Relaxed surfaces of Pb3Pd5 (P2/c)

Miller indices refer to the conventional cell with roughly a = 13.5 Å, b = 7.8 Å, c = 7.3 Å, beta = 127.9°. A slab's termination, or an adsorbate's site, needn't be the most stable one. Unless it was free, the lattice is the bulk crystal's, which may come from another functional.

A (210) slab (36 Pb and 60 Pd atoms), relaxed in r2SCAN:
96
Lattice="7.3301 0 0 1.0681 18.87 0 0 0 27.0267" pbc="T T F"
Pb 3.701 3.31 7.186
Pb 5.135 7.075 7.219
Pb 6.272 0.198 7.31
Pd 1.187 1.888 7.778
Pb 7.574 4.502 7.889
Pd 6.552 9.359 7.865
Pd 2.597 6.014 8.092
Pd 5.558 17.106 8.058
Pb 1.892 8.765 8.279
Pd 3.173 15.753 8.316
Pd 3.571 0.845 8.744
Pd 4.11 10.509 8.706
Pd 5.918 2.509 8.825
Pb 3.024 13.09 8.768
Pb 6.427 12 8.898
Pd 2.22 18.253 8.867
Pb 7.861 15.925 9.096
Pd 7.267 6.946 9.167
Pd 4.941 5.094 9.348
Pd 5.412 14.547 9.508
Pd 2.494 3.498 9.676
Pd 4.233 7.872 9.718
Pd 1.528 11.09 9.857
Pd 6.899 18.679 10.238
Pb 4.34 17.351 10.448
Pd 6.442 9.449 10.494
Pb 0.707 1.547 10.576
Pb 2.47 5.926 10.838
Pd 7.192 4.308 10.878
Pd 2.857 14.925 10.925
Pd 7.677 13.513 10.962
Pb 4.46 2.147 11.089
Pd 1.702 8.549 11.241
Pb 3.952 10.297 11.414
Pb 6.087 6.815 11.648
Pd 6.684 16.136 11.66
Pd 1.775 17.759 11.735
Pb 5.147 13.877 12.228
Pd 4.584 4.577 12.362
Pb 7.659 10.875 12.437
Pd 2.608 12.577 12.444
Pd 2.045 3.122 12.506
Pd 0.997 5.76 13.127
Pd 3.51 7.248 13.085
Pd 4.12 16.847 13.159
Pb 6.615 18.412 13.232
Pd 5.753 9.037 13.27
Pb 1.568 15.374 13.311
Pb 6.831 3.496 13.716
Pb 1.783 0.458 13.794
Pd 2.645 9.833 13.757
Pd 4.279 2.023 13.868
Pd 4.889 11.622 13.941
Pd 7.401 13.11 13.899
Pd 6.354 15.748 14.521
Pd 5.79 6.293 14.583
Pb 0.739 7.995 14.59
Pd 3.814 14.293 14.665
Pb 3.252 4.993 14.799
Pd 6.624 1.111 15.291
Pd 1.715 2.734 15.367
Pb 2.311 12.055 15.378
Pb 4.447 8.573 15.612
Pd 6.696 10.321 15.786
Pb 3.939 16.723 15.937
Pd 5.542 3.945 16.101
Pd 0.721 5.357 16.064
Pd 1.206 14.562 16.149
Pb 5.928 12.944 16.189
Pd 1.957 9.421 16.533
Pb 7.691 17.323 16.451
Pb 4.058 1.519 16.579
Pd 1.499 0.191 16.788
Pd 6.871 7.78 17.169
Pd 4.165 10.998 17.309
Pd 5.904 15.372 17.351
Pd 2.986 4.323 17.519
Pd 3.457 13.776 17.679
Pb 0.537 2.945 17.931
Pd 1.131 11.924 17.86
Pb 1.971 6.87 18.128
Pd 6.178 0.617 18.16
Pd 2.48 16.361 18.201
Pb 5.374 5.78 18.258
Pd 4.288 8.361 18.321
Pd 4.827 18.025 18.283
Pd 5.225 3.117 18.711
Pb 6.506 10.105 18.748
Pd 5.801 12.856 18.935
Pd 2.84 1.764 18.969
Pb 0.825 14.368 19.138
Pd 1.846 9.511 19.162
Pd 7.211 16.982 19.249
Pb 2.126 18.672 19.717
Pb 3.264 11.795 19.808
Pb 4.698 15.56 19.841

A (011) slab (36 Pb and 60 Pd atoms), relaxed in r2SCAN:
96
Lattice="10.7001 0 0 -4.9469 12.2663 0 0 0 27.1033" pbc="T T F"
Pb 0.698 8.339 7.246
Pb -1.416 4.319 7.344
Pb 7.67 0.066 7.375
Pb 5.726 5.411 7.568
Pb -2.564 10.009 7.69
Pb 4.153 1.604 7.891
Pd 6.993 2.799 7.935
Pd 3.373 6.995 7.885
Pd -1.855 7.061 7.934
Pd 6.059 8.124 7.859
Pd 5.486 10.998 7.978
Pd 0.278 11.065 7.97
Pd 9.688 1.724 8.213
Pd 1.663 2.79 8.233
Pd 0.759 5.78 8.159
Pd 2.873 9.718 8.291
Pb 0.968 0.544 9.64
Pd 7.638 5.041 9.621
Pd -0.787 9.098 9.671
Pd 6.066 0.848 9.791
Pb 2.699 4.753 9.773
Pd 5.214 3.599 9.926
Pd -0.146 3.821 10.019
Pb 4.935 9.278 10.041
Pd -1.459 11.825 10.024
Pd 1.905 7.671 10.104
Pd 3.86 11.923 10.117
Pd 4.811 6.512 10.168
Pd 7.427 7.799 10.255
Pb -0.751 6.51 10.523
Pb 8.226 2.395 10.555
Pb 1.442 10.485 10.622
Pb 4.197 1.703 11.736
Pb -2.452 9.86 11.896
Pd 1.253 5.532 12.141
Pb 6.479 5.745 12.127
Pd 1.738 0.285 12.33
Pd 7.276 0.285 12.444
Pd -1.649 4.481 12.358
Pd 3.912 4.553 12.382
Pd 0.445 8.528 12.413
Pb 0.69 2.885 12.557
Pd 6.463 3.064 12.634
Pb 3.134 7.518 12.639
Pd 5.808 8.527 12.566
Pd -0.349 11.382 12.73
Pb 4.846 11.46 12.747
Pd -2.141 7.297 12.975
Pd 2.872 2.306 14.129
Pb 1.639 10.409 14.357
Pd -3.866 10.487 14.373
Pd 5.624 1.076 14.537
Pb 8.297 2.085 14.464
Pd 4.968 6.539 14.469
Pb 0.042 6.718 14.546
Pd 0.287 1.075 14.69
Pd 7.519 5.05 14.721
Pd 2.38 5.122 14.745
Pd 4.156 9.318 14.66
Pd -1.007 9.318 14.774
Pb 4.953 3.858 14.976
Pd -0.521 4.071 14.962
Pb -1.763 12.009 15.207
Pb 7.235 7.9 15.367
Pb 3.206 7.208 16.549
Pb 5.043 11.385 16.482
Pb 1.482 3.093 16.58
Pd 4.005 1.804 16.848
Pd 6.621 3.09 16.935
Pd 9.527 1.932 17
Pd 2.625 9.946 16.986
Pb 6.497 0.325 17.062
Pd 0.878 5.782 17.084
Pd -2.756 10.044 17.079
Pd 6.218 6.004 17.177
Pb 8.733 4.85 17.33
Pd 5.366 8.755 17.313
Pd 1.519 0.505 17.432
Pd 3.794 4.562 17.483
Pb -0.236 9.059 17.463
Pd 3.611 12.151 18.813
Pd -0.027 3.823 18.944
Pd -0.931 6.813 18.871
Pd 1.744 7.879 18.89
Pd 6.207 10.804 19.133
Pd 0.999 10.871 19.126
Pd 5.373 1.479 19.244
Pd 2.586 2.542 19.17
Pd 8.059 2.608 19.219
Pd 4.439 6.804 19.168
Pb 7.279 7.999 19.212
Pb -1.651 11.86 19.414
Pb 5.706 4.192 19.535
Pb 3.762 9.537 19.728
Pb 2.147 5.284 19.759
Pb 0.034 1.264 19.858

A (30-1) slab (36 Pb and 60 Pd atoms), relaxed in r2SCAN with the first 32 atoms held:
96
Lattice="7.7949 0 0 0 17.2562 0 0 0 26.4397" pbc="T T F"
Pb 7.383 4.309 11.726
Pd 2.054 0.035 12.042
Pd 4.657 4.393 12.033
Pd 1.948 5.814 12.041
Pd 1.888 8.658 12.023
Pb 4.61 1.476 12.091
Pd 7.369 1.476 12.091
Pd 2.054 2.916 12.139
Pb 4.821 7.218 12.085
Pd 4.552 10.104 12.091
Pb 7.292 10.104 12.091
Pb 4.821 12.99 12.096
Pd 1.948 14.393 12.141
Pd 4.657 15.815 12.149
Pd 1.888 11.55 12.158
Pb 7.383 15.899 12.456
Pb 0.412 7.196 13.984
Pd 5.741 2.922 14.3
Pd 0.426 4.363 14.349
Pb 3.185 4.363 14.349
Pd 3.138 7.28 14.291
Pd 5.847 8.701 14.299
Pb 2.974 10.105 14.343
Pd 5.907 11.545 14.281
Pb 0.503 12.991 14.349
Pd 3.243 12.991 14.349
Pd 5.847 0.024 14.399
Pd 3.138 1.446 14.407
Pd 5.741 5.803 14.397
Pd 5.907 14.437 14.417
Pb 2.974 15.877 14.354
Pb 0.412 1.529 14.714
Pb 4.235 12.99 7.183
Pb 4.331 1.492 7.326
Pb 4.38 7.269 7.337
Pb 7.232 15.702 7.271
Pd 4.493 15.856 7.462
Pd 4.47 4.386 7.585
Pd 4.472 10.177 7.607
Pd 1.853 3.016 7.75
Pb 7.236 4.453 7.687
Pb 7.234 10.083 7.729
Pd 7.019 12.901 7.689
Pd 1.847 5.825 7.835
Pd 1.855 8.695 7.846
Pd 1.833 14.354 7.834
Pd 1.921 17.186 7.756
Pd 1.785 11.558 7.854
Pb 0.269 1.419 9.357
Pd 5.636 0.06 9.738
Pd 5.765 2.94 9.73
Pd 5.847 5.804 9.745
Pd 5.728 14.412 9.741
Pd 3.068 1.517 9.839
Pb 0.425 7.288 9.825
Pd 5.797 8.677 9.76
Pb 3.181 15.813 9.84
Pb 2.982 4.35 9.865
Pd 3.245 7.22 9.886
Pb 2.992 10.113 9.878
Pd 5.867 11.487 9.889
Pd 3.279 12.928 9.863
Pd 0.377 15.877 9.912
Pb 0.455 13.006 10.131
Pb 7.34 10.089 16.308
Pd 7.418 7.218 16.528
Pb 4.812 1.488 16.574
Pd 4.727 4.321 16.601
Pb 4.614 7.282 16.6
Pd 4.516 10.167 16.576
Pd 1.928 11.608 16.55
Pb 4.803 12.981 16.561
Pb 7.37 15.806 16.615
Pd 4.549 15.875 16.554
Pd 1.948 0.035 16.695
Pd 2.029 2.899 16.709
Pd 2.159 5.778 16.702
Pd 2.067 8.683 16.698
Pd 1.998 14.418 16.679
Pb 7.526 4.419 17.083
Pd 5.948 0.013 18.605
Pd 5.962 8.74 18.606
Pd 6.01 11.537 18.586
Pd 5.94 14.4 18.593
Pd 5.942 2.823 18.69
Pd 5.874 5.909 18.684
Pb 0.561 13.012 18.71
Pb 0.559 1.386 18.753
Pd 0.776 10.194 18.75
Pd 3.323 12.918 18.833
Pd 3.325 1.453 18.855
Pd 3.302 7.239 18.977
Pb 3.464 4.347 19.113
Pb 3.415 15.826 19.103
Pb 0.563 7.393 19.169
Pb 3.56 10.105 19.257

A (010) slab (24 Pb and 40 Pd atoms), relaxed in r2SCAN:
64
Lattice="7.3301 0 0 1.0681 10.6316 0 0 0 29.186" pbc="T T F"
Pb 4.542 3.633 7.247
Pb 7.522 6.999 7.247
Pb 1.833 0 7.361
Pd 2.367 5.316 7.63
Pd 4.252 0.936 8.773
Pd 2.121 2.669 8.775
Pd 7.179 4.493 8.781
Pd 4.885 6.139 8.781
Pd 2.612 7.962 8.775
Pd 7.812 9.695 8.773
Pb 6.867 1.756 9.366
Pb 5.196 8.876 9.366
Pd 4.643 3.455 10.006
Pd 7.42 7.177 10.006
Pd 1.833 0 10.099
Pb 2.367 5.316 10.218
Pd 5.498 0 11.245
Pd 0.832 3.297 11.346
Pd 3.901 7.335 11.346
Pb 6.032 5.316 11.353
Pb 3.219 1.766 11.642
Pb 1.514 8.865 11.642
Pd 3.511 4.462 12.634
Pd 1.222 6.169 12.634
Pd 5.725 2.575 12.688
Pd 6.338 8.057 12.688
Pd 0.629 0.816 12.763
Pd 4.105 9.816 12.763
Pb 5.498 0 14.036
Pb 0.768 3.325 14.101
Pd 6.032 5.316 14.077
Pb 3.965 7.306 14.101
Pb 1.833 0 15.15
Pb 4.433 3.325 15.085
Pd 2.367 5.316 15.109
Pb 7.63 7.306 15.085
Pd 4.294 0.816 16.423
Pd 7.77 9.816 16.423
Pd 2.06 2.575 16.498
Pd 2.673 8.057 16.498
Pd 7.176 4.462 16.552
Pd 4.887 6.169 16.552
Pb 6.884 1.766 17.544
Pb 5.179 8.865 17.544
Pd 4.497 3.297 17.84
Pb 2.367 5.316 17.833
Pd 7.566 7.335 17.84
Pd 1.833 0 17.941
Pb 6.032 5.316 18.968
Pd 5.498 0 19.087
Pd 0.978 3.455 19.18
Pd 3.755 7.177 19.18
Pb 3.202 1.756 19.82
Pb 1.531 8.876 19.82
Pd 0.586 0.936 20.413
Pd 5.786 2.669 20.411
Pd 3.514 4.493 20.405
Pd 1.22 6.139 20.405
Pd 6.277 7.962 20.411
Pd 4.147 9.695 20.413
Pd 6.032 5.316 21.556
Pb 5.498 0 21.825
Pb 0.877 3.633 21.939
Pb 3.857 6.999 21.939

A (10-1) slab (24 Pb and 40 Pd atoms), relaxed in r2SCAN with the first 22 atoms held:
64
Lattice="7.7949 0 0 0 10.6851 0 0 0 28.2533" pbc="T T F"
Pd 1.948 2.433 12.309
Pd 0.426 5.159 12.303
Pb 3.185 5.159 12.303
Pd 1.948 7.886 12.297
Pb 0.503 10.502 12.303
Pd 3.243 10.502 12.303
Pd 4.657 3.186 13.515
Pd 5.741 5.888 13.547
Pb 4.821 8.598 13.507
Pd 5.907 0.532 13.562
Pb 7.383 2.971 13.75
Pb 0.412 6.981 14.503
Pb 2.974 1.354 14.746
Pd 2.054 4.064 14.706
Pd 3.138 6.767 14.738
Pd 1.888 9.42 14.692
Pd 5.847 7.52 15.944
Pd 5.847 2.066 15.956
Pb 4.61 4.793 15.95
Pd 7.369 4.793 15.95
Pd 4.552 10.136 15.95
Pb 7.292 10.136 15.95
Pb 2.798 1.976 7.469
Pb 4.587 4.913 7.494
Pb 0.596 7.357 7.476
Pd 3.312 7.324 7.743
Pd 1.81 4.731 7.757
Pd 1.825 9.824 7.912
Pb 7.174 0.14 8.583
Pd 5.946 8.279 8.648
Pd 4.427 0.16 8.741
Pd 5.817 2.665 8.712
Pd 6.916 5.486 8.803
Pb 0.479 3.373 9.896
Pd 3.303 3.641 9.864
Pd 1.849 0.962 9.981
Pd 1.688 6.291 9.989
Pb 3.24 8.772 10.038
Pd 4.494 6.271 10.059
Pb 7.014 7.252 11.013
Pb 4.788 1.686 11.083
Pd 5.9 9.781 11.106
Pd 5.879 4.204 11.207
Pd 1.916 5.749 17.047
Pd 1.895 0.172 17.148
Pb 0.781 2.701 17.241
Pb 3.007 8.266 17.171
Pb 4.555 1.181 18.215
Pd 3.301 3.682 18.195
Pd 6.107 3.661 18.264
Pd 5.946 8.991 18.272
Pd 4.492 6.312 18.389
Pb 7.316 6.579 18.357
Pd 0.879 4.467 19.45
Pd 1.978 7.287 19.541
Pd 3.368 9.793 19.512
Pd 1.849 1.674 19.605
Pb 0.621 9.813 19.671
Pd 5.97 0.128 20.341
Pd 4.483 2.628 20.51
Pd 5.985 5.222 20.496
Pb 7.199 2.595 20.777
Pb 3.208 5.039 20.759
Pb 4.997 7.977 20.785
